Relaxed point defects in NbBiRu (F-43m)

Each is one defect in a periodic cell, named by the atoms that it adds and removes. Nearby atoms may have rearranged, and its site needn't be the most stable one. Unless it was free, the lattice is the bulk crystal's, which may come from another functional.

One Nb vacancy (Bi16Nb15Ru16, charge -1, atomic moments summing to 1.8 μB), loosely relaxed in r2SCAN:
47
Lattice="-6.2734 6.2734 -6.2734 6.2734 6.2734 -6.2734 -6.2734 -6.2734 -6.2734" pbc="T T T"
Ru -4.709 4.717 -14.123
Ru -1.575 7.853 -14.119
Nb -3.133 3.132 -12.573
Bi -9.401 0.002 -12.548
Nb -6.245 0.001 -12.547
Nb -9.411 3.132 -12.549
Bi -6.269 3.145 -12.546
Bi -0.001 3.102 -12.543
Bi -3.139 6.277 -12.548
Nb -0.004 6.275 -12.547
Ru -10.931 1.581 -10.968
Ru -4.709 1.562 -10.987
Ru -1.573 4.699 -10.981
Ru -4.711 7.83 -10.975
Ru -1.623 -1.623 -10.922
Nb -9.412 0.003 -9.417
Bi -6.269 0.004 -9.403
Nb -3.133 -0.022 -9.418
Bi -0.002 0.007 -9.445
Nb -6.278 3.144 -9.406
Bi -3.135 3.121 -9.43
Nb -0.007 3.132 -9.417
Bi 3.137 3.153 -9.399
Bi -6.275 6.271 -9.371
Nb -3.135 6.271 -9.407
Bi 0.006 6.275 -9.415
Nb -0.006 9.415 -9.415
Ru -1.574 1.571 -7.851
Ru -4.652 4.69 -7.859
Ru -4.709 -1.574 -7.831
Ru 1.567 4.709 -7.84
Ru -1.558 7.838 -7.839
Bi -3.139 0.002 -6.274
Nb -0.004 0.001 -6.274
Nb -3.136 3.142 -6.28
Bi 0.006 3.134 -6.275
Nb 3.141 3.144 -6.254
Bi -6.275 3.178 -6.279
Bi 3.206 6.275 -6.275
Ru -1.574 -1.568 -4.697
Ru -4.71 1.574 -4.72
Ru -1.557 4.712 -4.712
Bi -3.162 3.165 -3.166
Nb -3.132 0.025 -3.132
Nb -0.006 3.135 -3.136
Bi 3.111 3.111 -3.112
Ru -1.622 1.627 -1.626

One Nb vacancy (Bi16Nb15Ru16, charge -3, atomic moments summing to 1.8 μB), loosely relaxed in r2SCAN:
47
Lattice="-6.2734 6.2734 -6.2734 6.2734 6.2734 -6.2734 -6.2734 -6.2734 -6.2734" pbc="T T T"
Ru -1.731 1.717 -14.258
Ru -4.738 4.744 -14.122
Nb -3.142 3.145 -12.62
Bi -9.51 0.003 -12.546
Bi -6.277 3.146 -12.546
Bi -3.135 6.278 -12.545
Nb -3.138 9.404 -12.484
Ru -4.709 1.541 -11.016
Ru -1.542 4.699 -11.012
Ru -4.733 7.809 -10.975
Ru -10.855 1.664 -10.877
Bi 0.002 0.005 -9.513
Bi -3.053 3.048 -9.499
Nb -6.336 -3.135 -9.409
Nb -3.139 -0.061 -9.407
Bi -6.269 0.004 -9.406
Nb -9.399 0.055 -9.407
Nb -6.219 3.134 -9.413
Nb 0.051 3.144 -9.407
Nb -3.132 6.205 -9.413
Bi 0 6.275 -9.416
Nb -0.053 9.404 -9.403
Bi 3.213 3.217 -9.33
Ru -4.566 4.582 -7.953
Ru -1.541 1.539 -7.851
Ru -4.732 -1.574 -7.816
Ru -7.815 1.581 -7.817
Ru 1.568 4.736 -7.823
Ru -1.571 7.819 -7.824
Bi -6.273 -3.27 -6.275
Nb -6.273 -0.007 -6.273
Bi -3.136 -0.002 -6.274
Nb 0.001 0.001 -6.258
Nb -3.12 3.132 -6.336
Bi 0.008 3.135 -6.275
Bi -6.272 3.253 -6.274
Nb 0.01 6.276 -6.275
Bi 3.269 6.273 -6.275
Nb -3.131 -3.132 -6.211
Ru -1.545 -1.536 -4.696
Ru -4.74 1.571 -4.747
Ru -1.559 4.735 -4.739
Ru 4.59 4.604 -4.603
Bi -3.237 3.235 -3.237
Nb -3.142 0.072 -3.144
Bi 3.055 3.058 -3.058
Bi 0.002 0.003 -2.971

One Nb vacancy (Bi16Nb15Ru16, charge -2, atomic moments summing to 2.7 μB), loosely relaxed in r2SCAN:
47
Lattice="-6.2734 6.2734 -6.2734 6.2734 6.2734 -6.2734 -6.2734 -6.2734 -6.2734" pbc="T T T"
Ru -1.651 1.643 -14.188
Ru -7.838 1.558 -14.103
Ru -4.714 4.722 -14.121
Ru -1.559 7.852 -14.102
Nb -3.134 3.137 -12.589
Nb -6.27 0.001 -12.545
Bi -6.274 3.145 -12.547
Bi -3.133 6.276 -12.548
Nb -3.133 9.412 -12.518
Ru -7.834 -1.552 -10.993
Ru -4.713 1.551 -10.997
Ru -1.554 4.702 -10.996
Ru -4.717 7.823 -10.978
Ru -1.648 -1.638 -10.908
Ru -10.895 1.639 -10.91
Bi 0.001 0.003 -9.477
Bi -3.093 3.088 -9.466
Nb -9.413 0.036 -9.414
Bi -6.274 0.003 -9.401
Nb -3.134 -0.035 -9.413
Nb -6.249 3.137 -9.414
Nb 0.025 3.139 -9.411
Bi 3.18 3.188 -9.365
Nb -3.138 6.239 -9.411
Bi 0.001 6.276 -9.411
Nb -0.03 9.41 -9.41
Ru -4.621 4.635 -7.913
Ru -4.714 -1.573 -7.826
Ru -1.559 1.555 -7.85
Ru 1.566 4.72 -7.828
Bi -6.273 -3.204 -6.274
Nb -6.271 0 -6.271
Bi -3.133 0.001 -6.274
Nb 0.002 0.002 -6.272
Nb -3.138 3.138 -6.316
Bi 0.001 3.135 -6.274
Bi -6.273 3.208 -6.274
Bi -3.2 6.275 -6.274
Bi 3.206 6.275 -6.274
Nb -3.14 -3.138 -6.245
Ru -1.555 -1.55 -4.699
Ru -4.718 1.57 -4.726
Bi -3.185 3.187 -3.191
Nb -3.134 0.036 -3.138
Bi 0.001 0.002 -3.064
Nb -0.03 3.14 -3.14
Bi 3.089 3.089 -3.092

One Ru vacancy (Bi16Nb16Ru15, charge +4, atomic moments summing to 1.9 μB), relaxed in r2SCAN:
47
Lattice="-6.2734 6.2734 -6.2734 6.2734 6.2734 -6.2734 -6.2734 -6.2734 -6.2734" pbc="T T T"
Bi -6.17 6.372 -15.79
Nb -6.265 3.168 -15.693
Ru -7.854 1.595 -14.096
Ru -4.678 4.728 -14.145
Bi -6.233 3.147 -12.56
Nb -9.367 3.168 -12.58
Nb -6.259 6.28 -12.584
Bi -0.016 9.37 -12.557
Nb -6.315 0.006 -12.54
Nb -3.108 3.127 -12.54
Bi -3.121 6.259 -12.519
Bi -9.525 0.112 -12.444
Ru -7.857 -1.54 -10.961
Ru -4.695 1.563 -10.979
Ru -7.85 4.678 -11.012
Ru -1.525 4.674 -10.961
Ru -4.695 7.838 -10.981
Ru -1.53 11.004 -11.013
Nb -6.264 -3.147 -9.376
Nb -9.37 -0.026 -9.386
Bi -6.236 -0.014 -9.399
Nb -3.112 0.015 -9.428
Nb -6.313 3.128 -9.42
Bi -3.182 3.158 -9.396
Nb -0.059 3.165 -9.382
Nb 3.114 6.238 -9.431
Nb -3.161 6.292 -9.377
Bi -0.018 6.308 -9.398
Ru -7.852 1.544 -7.878
Ru -1.524 1.596 -7.879
Ru 1.543 4.669 -7.877
Ru -4.682 -1.597 -7.819
Ru -4.729 4.732 -7.813
Nb -6.259 -0.039 -6.266
Bi -3.121 0.034 -6.297
Nb 3.115 3.123 -6.316
Nb -3.159 3.178 -6.262
Nb 6.211 6.236 -6.31
Bi 3.089 6.258 -6.297
Bi -6.167 -3.245 -6.172
Bi -0.017 3.147 -6.236
Ru -4.695 1.562 -4.707
Bi -3.246 -3.239 -3.247
Bi -0.018 -0.011 -3.173
Bi 3.148 3.157 -3.171
Bi -3.125 3.108 -3.125
Ru -1.531 1.544 -1.549

One Ru vacancy (Bi16Nb16Ru15, charge +3, atomic moments summing to 0.9 μB), loosely relaxed in r2SCAN:
47
Lattice="-6.2734 6.2734 -6.2734 6.2734 6.2734 -6.2734 -6.2734 -6.2734 -6.2734" pbc="T T T"
Bi -6.166 6.371 -15.787
Nb -6.262 3.165 -15.692
Ru -7.86 1.601 -14.097
Ru -4.675 4.723 -14.139
Bi -6.227 3.142 -12.556
Nb -9.357 3.178 -12.592
Nb -6.257 6.277 -12.581
Bi -0.015 9.364 -12.555
Nb -6.31 -0.002 -12.537
Nb -3.103 3.134 -12.548
Bi -3.121 6.265 -12.52
Bi -9.524 0.121 -12.448
Ru -7.867 -1.536 -10.964
Ru -4.697 1.559 -10.974
Ru -7.857 4.682 -11.017
Ru -1.533 4.676 -10.966
Ru -4.698 7.836 -10.978
Nb -6.264 -3.152 -9.367
Nb -9.377 -0.023 -9.389
Bi -6.236 -0.018 -9.394
Nb -3.113 0.018 -9.43
Nb -6.308 3.124 -9.414
Bi -3.181 3.162 -9.404
Nb -0.051 3.16 -9.374
Bi -6.287 6.258 -9.443
Nb -3.155 6.296 -9.381
Bi -0.014 6.302 -9.396
Ru -7.866 1.549 -7.881
Ru -1.537 1.602 -7.881
Ru 1.544 4.664 -7.867
Ru -4.683 -1.604 -7.81
Ru -4.728 4.726 -7.807
Nb -6.261 -0.049 -6.261
Bi -3.122 0.041 -6.298
Nb 3.117 3.128 -6.322
Nb -3.157 3.182 -6.269
Nb 6.218 6.228 -6.307
Bi 3.09 6.264 -6.3
Bi -6.162 -3.255 -6.162
Bi -0.017 3.142 -6.231
Ru -4.698 1.559 -4.703
Ru 4.735 4.735 -4.745
Bi -3.247 -3.234 -3.259
Nb -3.155 -0.031 -3.162
Bi 3.148 3.16 -3.18
Bi -3.125 3.109 -3.132
Ru -1.539 1.549 -1.549

One Bi vacancy (Bi15Nb16Ru16, charge -3, atomic moments summing to 1.7 μB), loosely relaxed in r2SCAN:
47
Lattice="-6.2734 6.2734 -6.2734 6.2734 6.2734 -6.2734 -6.2734 -6.2734 -6.2734" pbc="T T T"
Ru -7.804 4.734 -17.239
Nb -6.278 3.147 -15.682
Bi -3.138 3.168 -15.683
Ru -4.741 4.685 -14.083
Nb -3.128 9.399 -12.688
Bi -3.166 6.29 -12.567
Bi -9.37 0.026 -12.521
Nb -12.488 0.05 -12.504
Bi -6.293 3.091 -12.522
Nb -3.144 3.133 -12.547
Ru -4.672 1.53 -11.015
Ru 1.58 1.623 -10.954
Ru -1.604 4.724 -11.002
Ru -4.743 7.801 -10.964
Ru -7.877 4.663 -10.939
Bi 0.003 6.268 -9.455
Bi -6.275 0.005 -9.448
Nb -3.127 -0.007 -9.418
Bi 0.023 0.026 -9.371
Nb -9.402 0.136 -9.406
Nb -6.347 3.122 -9.398
Bi -3.15 3.131 -9.408
Nb 0.038 3.144 -9.424
Bi -6.293 6.247 -9.366
Nb -3.143 6.268 -9.411
Bi -3.138 9.406 -9.447
Ru -4.717 -1.56 -7.87
Ru -7.829 1.588 -7.864
Ru 1.583 4.674 -7.901
Ru -1.552 7.832 -7.865
Ru -7.825 -4.686 -7.834
Ru -1.601 1.538 -7.816
Ru -4.673 4.734 -7.812
Bi -6.271 -3.093 -6.27
Nb -6.309 0.031 -6.308
Bi -3.177 -0.02 -6.257
Nb -3.127 3.14 -6.274
Bi 0.024 3.095 -6.301
Bi -6.274 3.173 -6.279
Nb 0.06 6.225 -6.329
Bi 3.178 6.243 -6.303
Nb -3.145 -3.134 -6.214
Nb -0.055 -0.052 -6.227
Ru -4.718 1.591 -4.721
Ru -1.531 4.688 -4.737
Nb -0.004 3.13 -3.152
Nb -3.144 -0.067 -3.146

One interstitial Nb atom (Bi16Nb17Ru16, charge +1), loosely relaxed in r2SCAN:
49
Lattice="-6.2734 6.2734 -6.2734 6.2734 6.2734 -6.2734 -6.2734 -6.2734 -6.2734" pbc="T T T"
Nb -6.25 3.137 -15.674
Nb -3.143 6.246 -15.686
Bi -3.112 3.106 -15.646
Bi -6.215 6.218 -15.621
Ru -4.723 4.708 -14.114
Ru -1.584 7.838 -14.13
Nb -9.395 3.128 -12.568
Nb -3.169 3.177 -12.577
Bi -6.265 3.106 -12.535
Nb -6.273 6.258 -12.549
Bi -3.131 6.282 -12.54
Nb -0.003 6.299 -12.545
Bi -0.007 9.379 -12.541
Ru -1.537 -1.532 -11.003
Ru -11.003 1.52 -11.032
Ru -4.694 1.557 -10.956
Ru -7.852 4.669 -10.981
Ru -1.576 4.696 -10.976
Nb -1.592 1.635 -10.949
Bi -3.114 -3.112 -9.433
Bi -6.298 -0.001 -9.427
Nb -3.179 -0.029 -9.367
Nb -6.329 3.119 -9.417
Bi 3.099 3.098 -9.44
Nb 0.025 3.174 -9.375
Nb 3.14 6.245 -9.397
Nb -3.116 6.331 -9.432
Bi 0.001 6.275 -9.42
Bi -3.236 3.225 -9.32
Ru -1.593 1.561 -7.855
Ru -1.561 7.845 -7.859
Ru -4.7 -1.541 -7.849
Ru -4.743 4.748 -7.809
Ru 1.594 4.709 -7.835
Bi -6.196 -3.061 -6.345
Bi -0.007 3.114 -6.287
Nb 3.131 3.145 -6.297
Nb -6.212 6.232 -6.323
Bi 3.084 6.222 -6.327
Bi -3.081 6.265 -6.276
Nb 0.007 6.257 -6.28
Bi -3.127 0.004 -6.246
Nb -3.121 3.115 -6.222
Ru -4.693 1.57 -4.693
Ru 1.574 1.578 -4.712
Ru -1.566 4.669 -4.704
Bi -0.005 0.001 -3.186
Nb 0.018 3.134 -3.154
Ru -1.519 1.536 -1.542

One interstitial Nb atom (Bi16Nb17Ru16, charge +3), relaxed in r2SCAN:
49
Lattice="-6.2734 6.2734 -6.2734 6.2734 6.2734 -6.2734 -6.2734 -6.2734 -6.2734" pbc="T T T"
Bi -6.188 6.184 -15.595
Ru -1.556 1.576 -14.072
Ru -4.67 4.677 -14.08
Nb -9.368 3.12 -12.556
Nb -3.189 3.192 -12.592
Bi -6.275 3.11 -12.538
Bi -3.138 6.315 -12.546
Nb -0.023 6.31 -12.55
Bi -0.023 9.404 -12.532
Ru -1.559 -1.531 -10.968
Ru -11.005 1.528 -11.017
Ru -4.656 1.57 -10.969
Ru -7.837 4.678 -10.979
Ru -1.601 4.673 -11.008
Ru 1.551 7.842 -10.975
Nb -1.509 1.62 -10.935
Nb -9.375 -0.012 -9.424
Bi -6.283 0.004 -9.434
Nb -3.193 -0.049 -9.355
Bi -9.433 3.109 -9.437
Nb -6.308 3.135 -9.409
Nb 0.044 3.187 -9.363
Nb -3.138 6.31 -9.431
Bi -0.018 6.251 -9.435
Nb 3.122 6.257 -9.398
Bi -3.126 9.402 -9.431
Nb -0.004 9.377 -9.41
Bi -3.227 3.224 -9.321
Ru -4.665 -1.532 -7.877
Ru -1.604 1.536 -7.878
Ru -7.838 1.568 -7.863
Ru -1.556 7.84 -7.861
Ru -4.745 4.74 -7.806
Ru 1.589 4.715 -7.838
Bi -6.182 -3.045 -6.363
Bi -0.018 3.112 -6.302
Nb 3.122 3.149 -6.29
Nb -6.209 6.226 -6.32
Bi 3.095 6.217 -6.327
Bi -3.088 6.266 -6.277
Nb 0.02 6.254 -6.292
Bi -3.138 -0.003 -6.229
Nb -0.02 -0.006 -6.241
Nb -3.14 3.114 -6.234
Ru 1.554 1.574 -4.706
Ru -1.556 4.679 -4.707
Nb -0.006 3.132 -3.176
Bi -0.023 0.012 -3.147
Bi -3.127 3.114 -3.139

One interstitial Nb atom (Bi16Nb17Ru16, charge -1), relaxed in r2SCAN:
49
Lattice="-6.2734 6.2734 -6.2734 6.2734 6.2734 -6.2734 -6.2734 -6.2734 -6.2734" pbc="T T T"
Bi -6.207 6.208 -15.618
Ru -1.567 1.566 -14.097
Ru -4.714 4.698 -14.116
Nb -9.394 3.141 -12.555
Nb -3.145 3.161 -12.576
Nb -3.144 9.394 -12.559
Bi -9.414 0.014 -12.53
Bi -6.266 3.12 -12.529
Nb -6.263 6.261 -12.535
Bi -3.124 6.274 -12.534
Bi -0.012 9.409 -12.532
Ru -1.57 -1.552 -10.979
Ru -4.686 1.565 -10.981
Nb -1.566 1.565 -10.981
Ru 1.552 1.566 -10.981
Ru -1.566 4.688 -10.98
Ru -4.704 7.839 -10.98
Nb -9.394 -0.011 -9.404
Bi -6.267 0.018 -9.426
Nb -3.145 -0.031 -9.386
Bi -9.415 3.117 -9.428
Nb -6.286 3.142 -9.403
Nb 0.008 3.16 -9.386
Nb -3.145 6.283 -9.4
Bi -0.01 6.275 -9.423
Bi -3.124 9.406 -9.423
Nb 0.009 9.395 -9.4
Bi -3.197 3.198 -9.349
Ru -1.566 1.567 -7.857
Ru -4.715 -1.569 -7.848
Ru -7.841 1.567 -7.841
Ru -4.692 4.703 -7.844
Ru 1.581 4.699 -7.848
Ru -1.567 7.84 -7.841
Bi -6.207 -3.072 -6.338
Nb -6.263 0.012 -6.286
Bi -3.124 0.011 -6.273
Nb -3.144 3.145 -6.264
Bi -0.009 3.124 -6.272
Nb -6.26 6.245 -6.304
Bi 3.071 6.205 -6.341
Nb -0.014 6.265 -6.281
Ru -1.568 -1.569 -4.706
Ru -4.705 1.565 -4.708
Ru -1.566 4.705 -4.705
Nb -3.144 -0.015 -3.153
Nb 0.01 3.146 -3.151
Bi -0.012 0.014 -3.139
Bi -3.123 3.12 -3.14

One interstitial Nb atom (Bi16Nb17Ru16, charge +2, atomic moments summing to 0.9 μB), relaxed in r2SCAN:
49
Lattice="-6.2734 6.2734 -6.2734 6.2734 6.2734 -6.2734 -6.2734 -6.2734 -6.2734" pbc="T T T"
Bi -6.191 6.19 -15.603
Ru -1.567 1.57 -14.08
Ru -4.683 4.678 -14.094
Nb -9.383 3.137 -12.556
Nb -3.178 3.18 -12.587
Nb -3.142 9.392 -12.556
Bi -9.399 0.012 -12.533
Bi -6.274 3.117 -12.531
Nb -6.271 6.263 -12.526
Bi -3.123 6.281 -12.534
Bi -0.016 9.407 -12.531
Ru -1.569 -1.534 -10.976
Ru -4.668 1.566 -10.979
Nb -1.559 1.569 -10.98
Ru 1.535 1.563 -10.983
Ru -7.841 4.696 -10.98
Ru -1.57 4.67 -10.982
Nb -9.385 -0.011 -9.408
Bi -6.277 0.014 -9.428
Nb -3.18 -0.041 -9.366
Bi -9.41 3.116 -9.428
Nb -6.298 3.141 -9.405
Nb 0.041 3.176 -9.371
Nb -3.141 6.297 -9.409
Bi -0.013 6.274 -9.427
Bi -3.122 9.405 -9.428
Nb 0.004 9.386 -9.407
Bi -3.217 3.216 -9.329
Ru -4.682 -1.546 -7.869
Ru -1.57 1.564 -7.876
Ru 1.556 4.685 -7.863
Ru -7.841 1.566 -7.848
Ru -4.725 4.727 -7.821
Ru -1.565 7.84 -7.846
Bi -6.189 -3.056 -6.357
Bi 3.064 6.194 -6.352
Nb -6.271 0.023 -6.282
Bi -3.123 0.012 -6.264
Bi -0.013 3.118 -6.273
Nb -6.223 6.229 -6.319
Nb -0.015 6.264 -6.281
Nb -3.141 3.136 -6.249
Ru -4.706 1.566 -4.706
Ru 1.567 1.567 -4.707
Ru -1.565 4.698 -4.705
Nb -3.142 -0.011 -3.154
Nb 0.004 3.138 -3.163
Bi -0.016 0.015 -3.142
Bi -3.122 3.117 -3.14

One interstitial Ru atom (Bi16Nb16Ru17, charge +4), loosely relaxed in r2SCAN:
49
Lattice="-6.2734 6.2734 -6.2734 6.2734 6.2734 -6.2734 -6.2734 -6.2734 -6.2734" pbc="T T T"
Bi -6.203 6.193 -15.602
Ru -4.664 4.666 -14.084
Ru -1.564 1.575 -14.041
Nb -9.375 3.144 -12.561
Nb -3.172 3.161 -12.575
Bi -9.408 0.016 -12.527
Bi -6.271 3.112 -12.527
Bi -3.122 6.28 -12.524
Nb -0.01 6.308 -12.548
Bi -0.027 9.429 -12.526
Ru -1.566 -1.494 -10.971
Ru -4.618 1.566 -10.979
Ru -1.513 1.575 -10.976
Ru 1.507 1.566 -10.984
Ru -1.565 4.633 -10.988
Ru -7.829 4.7 -10.979
Ru 1.551 7.84 -10.982
Nb -9.377 -0.018 -9.399
Bi -6.273 0.02 -9.433
Nb -3.174 -0.03 -9.384
Bi -9.413 3.113 -9.431
Nb -6.287 3.149 -9.397
Nb 0.03 3.156 -9.391
Nb -3.151 6.286 -9.4
Bi -0.024 6.256 -9.431
Nb 3.121 6.255 -9.424
Bi -3.119 9.401 -9.437
Nb -0.007 9.376 -9.41
Bi -3.204 3.212 -9.333
Ru -4.664 -1.537 -7.881
Ru -1.567 1.558 -7.913
Ru 1.549 4.675 -7.872
Ru -7.829 1.566 -7.843
Ru -4.728 4.732 -7.816
Ru -1.556 7.839 -7.845
Bi -6.204 -3.056 -6.355
Bi 3.07 6.194 -6.352
Bi -3.121 0.02 -6.264
Nb -3.151 3.144 -6.26
Bi -0.025 3.115 -6.293
Nb 3.121 3.122 -6.289
Nb -6.24 6.251 -6.296
Nb -0.01 6.255 -6.291
Nb -0.009 -0.004 -6.241
Ru 1.551 1.566 -4.707
Ru -1.556 4.698 -4.706
Nb -0.006 3.135 -3.174
Bi -0.027 0.02 -3.12
Bi -3.12 3.107 -3.144

One interstitial Bi atom (Bi17Nb16Ru16, charge -1), loosely relaxed in r2SCAN:
49
Lattice="-6.2734 6.2734 -6.2734 6.2734 6.2734 -6.2734 -6.2734 -6.2734 -6.2734" pbc="T T T"
Nb -3.201 6.064 -15.664
Ru -1.641 1.618 -14.116
Ru -4.743 4.696 -14.109
Bi -6.261 3.113 -12.605
Bi -3.167 6.302 -12.577
Nb -0.026 6.283 -12.56
Nb -0.104 0.012 -12.535
Bi -3.222 0.064 -12.482
Nb -3.161 3.177 -12.528
Bi -0.037 3.15 -12.54
Bi 0.002 9.433 -12.5
Ru 1.421 1.495 -11.052
Ru -7.718 4.791 -11.073
Ru -1.607 4.723 -11.001
Ru 1.53 7.851 -10.992
Ru -1.639 -1.57 -10.93
Ru -4.71 1.608 -10.938
Bi -8.612 2.126 -10.421
Nb -3.165 6.252 -9.458
Bi -6.262 -0.056 -9.432
Nb -3.162 0.018 -9.37
Bi -0.037 0.007 -9.396
Nb -6.094 3.139 -9.417
Bi -3.043 3.136 -9.41
Nb 0.088 3.137 -9.409
Bi -0.042 6.271 -9.427
Nb 3.07 6.479 -9.427
Nb -0.081 9.41 -9.413
Bi 3.043 9.409 -9.412
Bi 3.897 4.11 -8.437
Ru -4.743 -1.562 -7.852
Ru -4.715 4.66 -7.89
Ru -1.641 7.845 -7.895
Ru -7.722 1.472 -7.755
Ru -1.609 1.545 -7.821
Ru 1.408 4.779 -7.77
Nb -3.202 -3.118 -6.483
Nb -0.025 -0.013 -6.264
Nb -3.164 3.089 -6.293
Bi -0.039 3.121 -6.277
Bi -3.225 6.199 -6.347
Nb -0.104 6.262 -6.285
Bi -3.167 -0.033 -6.242
Nb 3.073 3.118 -6.069
Ru 1.531 1.555 -4.695
Ru -1.639 4.651 -4.702
Bi 0.001 0.052 -3.113
Nb -0.081 3.136 -3.137
Bi 3.044 3.137 -3.138

Nb in place of one Bi atom (Bi15Nb17Ru16, charge -2), relaxed in r2SCAN:
48
Lattice="-6.2734 6.2734 -6.2734 6.2734 6.2734 -6.2734 -6.2734 -6.2734 -6.2734" pbc="T T T"
Ru -4.712 4.716 -14.111
Nb -3.139 3.138 -12.551
Nb -6.239 6.289 -12.565
Bi -3.108 6.3 -12.575
Bi -9.44 0.026 -12.525
Nb -6.308 0.015 -12.537
Bi -6.279 3.153 -12.543
Ru -4.696 1.549 -11.003
Ru -1.581 4.724 -11.002
Ru 1.602 1.652 -10.9
Ru -7.883 4.621 -10.897
Nb -9.412 0.042 -9.415
Bi -6.279 0.008 -9.399
Nb -3.139 -0.001 -9.414
Bi 0.001 0.005 -9.428
Nb -6.279 3.137 -9.413
Bi -3.138 3.136 -9.414
Nb 0.004 3.135 -9.415
Bi -6.276 6.268 -9.429
Nb -3.137 6.271 -9.414
Bi 0.003 6.266 -9.399
Nb -0.001 9.408 -9.415
Ru -7.88 1.653 -7.93
Ru 1.609 4.62 -7.932
Ru -4.711 -1.559 -7.835
Ru -1.581 1.548 -7.826
Ru -4.693 4.725 -7.827
Ru -1.562 7.834 -7.836
Bi -6.273 -3.149 -6.272
Nb -6.241 -0.013 -6.264
Bi -3.108 -0.024 -6.252
Bi -6.276 3.124 -6.283
Nb -3.136 3.138 -6.279
Nb 3.137 3.136 -6.318
Bi 0.004 3.153 -6.285
Bi 3.106 6.25 -6.302
Nb 6.236 6.259 -6.292
Nb -3.138 -3.138 -6.236
Ru -4.713 1.554 -4.718
Ru 1.561 1.56 -4.723
Ru -1.564 4.715 -4.718
Ru 4.709 4.713 -4.723
Nb -3.138 -3.138 -3.141
Nb -3.137 -0.041 -3.141
Bi -3.138 3.137 -3.141
Nb -0.001 3.137 -3.142
Bi 3.136 3.137 -3.141
Ru -1.562 1.555 -1.565

Nb in place of one Bi atom (Bi15Nb17Ru16, charge -4), relaxed in r2SCAN:
48
Lattice="-6.2734 6.2734 -6.2734 6.2734 6.2734 -6.2734 -6.2734 -6.2734 -6.2734" pbc="T T T"
Ru -7.826 4.718 -17.257
Ru -4.723 4.701 -14.11
Bi -3.142 6.281 -12.557
Nb -3.135 9.406 -12.646
Bi -9.412 0.015 -12.537
Bi -6.278 3.136 -12.54
Nb -3.14 3.135 -12.546
Bi 0 3.143 -12.541
Nb -6.271 6.273 -12.549
Ru -4.689 1.554 -10.997
Ru 1.571 1.585 -10.967
Ru -1.591 4.715 -10.991
Ru 1.551 7.843 -10.993
Bi -6.276 0.009 -9.417
Nb -3.14 0.004 -9.417
Bi 0.001 0.01 -9.41
Nb -9.409 0.096 -9.41
Nb -9.402 3.136 -9.413
Nb -6.353 3.133 -9.415
Bi -3.143 3.135 -9.414
Nb 0.067 3.138 -9.414
Bi -6.276 6.265 -9.409
Nb -3.137 6.264 -9.413
Bi 0.001 6.265 -9.419
Bi -3.136 9.409 -9.416
Nb 0 9.408 -9.413
Ru -4.721 -1.56 -7.851
Ru 1.573 4.69 -7.863
Ru -7.825 -4.704 -7.834
Ru -7.841 1.569 -7.844
Ru -1.588 1.559 -7.836
Ru -4.687 4.718 -7.834
Ru -1.551 7.831 -7.848
Nb -6.271 0.003 -6.279
Bi -3.142 -0.006 -6.271
Bi -6.273 3.143 -6.283
Nb -3.135 3.14 -6.286
Bi 0.004 3.134 -6.287
Nb -0.005 6.272 -6.281
Bi 3.135 6.262 -6.291
Nb 6.266 6.276 -6.277
Nb -3.138 -3.132 -6.183
Ru -1.574 -1.57 -4.705
Ru 1.549 1.556 -4.708
Ru -1.552 4.703 -4.721
Nb -3.139 -0.093 -3.147
Bi -3.136 3.137 -3.141
Nb 0.001 3.135 -3.143

Nb in place of one Bi atom (Bi15Nb17Ru16, charge -3, atomic moments summing to 0.9 μB), relaxed in r2SCAN:
48
Lattice="-6.2734 6.2734 -6.2734 6.2734 6.2734 -6.2734 -6.2734 -6.2734 -6.2734" pbc="T T T"
Ru -4.717 4.708 -14.111
Nb -6.253 6.28 -12.557
Bi -3.121 6.291 -12.568
Bi -9.429 0.019 -12.532
Nb -6.294 0.005 -12.547
Bi -6.279 3.144 -12.542
Nb -3.139 3.137 -12.55
Bi 0.002 3.133 -12.543
Ru -4.691 1.555 -10.997
Ru -1.586 4.719 -10.996
Ru 1.588 1.618 -10.933
Ru -7.864 4.659 -10.935
Bi -6.279 0.009 -9.409
Nb -3.139 0.001 -9.415
Bi 0.001 0.009 -9.419
Nb -9.41 0.067 -9.413
Nb -6.304 3.136 -9.414
Bi -3.138 3.137 -9.414
Nb 0.029 3.137 -9.414
Bi -6.277 6.267 -9.419
Nb -3.136 6.269 -9.415
Bi 0.003 6.265 -9.409
Nb -0.001 9.408 -9.414
Ru -7.862 1.616 -7.892
Ru 1.589 4.656 -7.896
Ru -4.716 -1.559 -7.843
Ru -1.585 1.555 -7.831
Ru -4.689 4.72 -7.832
Ru -1.558 7.831 -7.841
Nb -6.254 -0.005 -6.272
Bi -3.121 -0.017 -6.26
Bi -6.276 3.134 -6.284
Nb -3.136 3.137 -6.282
Bi 0.003 3.143 -6.286
Nb 3.136 3.135 -6.344
Bi 3.118 6.257 -6.294
Nb 6.248 6.267 -6.284
Nb -3.137 -3.136 -6.211
Ru -4.718 1.561 -4.72
Ru 1.554 1.558 -4.715
Ru -1.559 4.71 -4.721
Ru 4.715 4.716 -4.716
Nb -3.136 -3.136 -3.14
Nb -3.138 -0.067 -3.142
Bi -3.137 3.136 -3.141
Nb -0.001 3.138 -3.142
Bi 3.136 3.136 -3.142
Ru -1.557 1.561 -1.562
